Relaxed point defects in Sc2AlN (C2/c)

Each is one defect in a periodic cell, named by the atoms that it adds and removes. Nearby atoms may have rearranged, and its site needn't be the most stable one. Unless it was free, the lattice is the bulk crystal's, which may come from another functional.

One N vacancy (Al18N17Sc36), relaxed in r2SCAN:
71
Lattice="-4.8194 8.3428 0 -4.8194 -8.3428 0 -3.2354 0 14.4432" pbc="T T T"
N -7.226 -4.165 0.001
N -4.033 -4.129 0.004
N -5.599 -1.417 0.001
N -2.406 -1.383 0.002
N -8.852 -1.349 0.001
Sc -4.015 -6.03 1.174
Sc -2.416 -3.234 1.169
Sc -7.235 -0.451 1.168
Sc -4.014 -0.467 1.169
Sc -2.414 2.328 1.175
Sc -4.013 5.091 1.17
Sc -5.61 -3.231 1.361
Sc -0.79 -0.451 1.353
Sc -5.61 2.33 1.351
Al -5.621 -5.672 3.627
Al -7.726 -2.031 3.618
Al -3.519 -2.028 3.617
Al -5.621 -0.095 3.616
Al -8.34 0.752 3.601
Al -2.903 0.751 3.614
Al -7.709 3.526 3.608
Al -3.529 3.521 3.613
Al -5.622 5.442 3.605
Sc -10.448 -0.563 5.717
Sc -5.637 -3.242 5.861
Sc -5.628 2.329 5.869
Sc -7.269 -6.02 6.049
Sc -7.24 -0.469 6.044
Sc -8.771 2.359 6.03
Sc -8.835 -3.245 6.051
Sc -4.001 -0.447 6.066
Sc -7.229 5.094 6.053
N -4.021 -4.16 7.222
N -7.216 -4.135 7.218
N -8.856 -1.378 7.202
N -5.654 -1.421 7.221
N -2.384 -1.327 7.22
N -7.221 1.43 7.222
N -4.012 1.389 7.241
N -5.651 4.139 7.224
Sc -5.637 -5.011 8.413
Sc -4.037 -2.311 8.39
Sc -8.827 0.442 8.394
Sc -5.641 0.474 8.392
Sc -4.032 3.242 8.399
Sc -5.634 6.057 8.378
Sc -7.234 -2.306 8.574
Sc -7.238 3.243 8.582
Sc -2.511 0.419 8.725
Al -7.245 -5.44 10.841
Al -9.336 -3.512 10.829
Al -5.157 -3.51 10.835
Al -9.965 -0.738 10.829
Al -4.538 -0.744 10.84
Al -7.252 0.107 10.828
Al -9.345 2.044 10.817
Al -5.144 2.039 10.826
Al -7.244 5.686 10.825
Sc -7.257 -2.316 13.091
Sc -12.077 0.466 13.09
Sc -7.256 3.246 13.085
Sc -8.853 -5.079 13.276
Sc -10.451 -2.315 13.274
Sc -8.855 0.484 13.267
Sc -5.634 0.466 13.273
Sc -10.451 3.245 13.269
Sc -8.853 6.043 13.274
N -8.834 -6.981 14.442
N -10.462 1.397 14.441
N -7.267 1.432 14.442
N -8.833 4.144 14.44
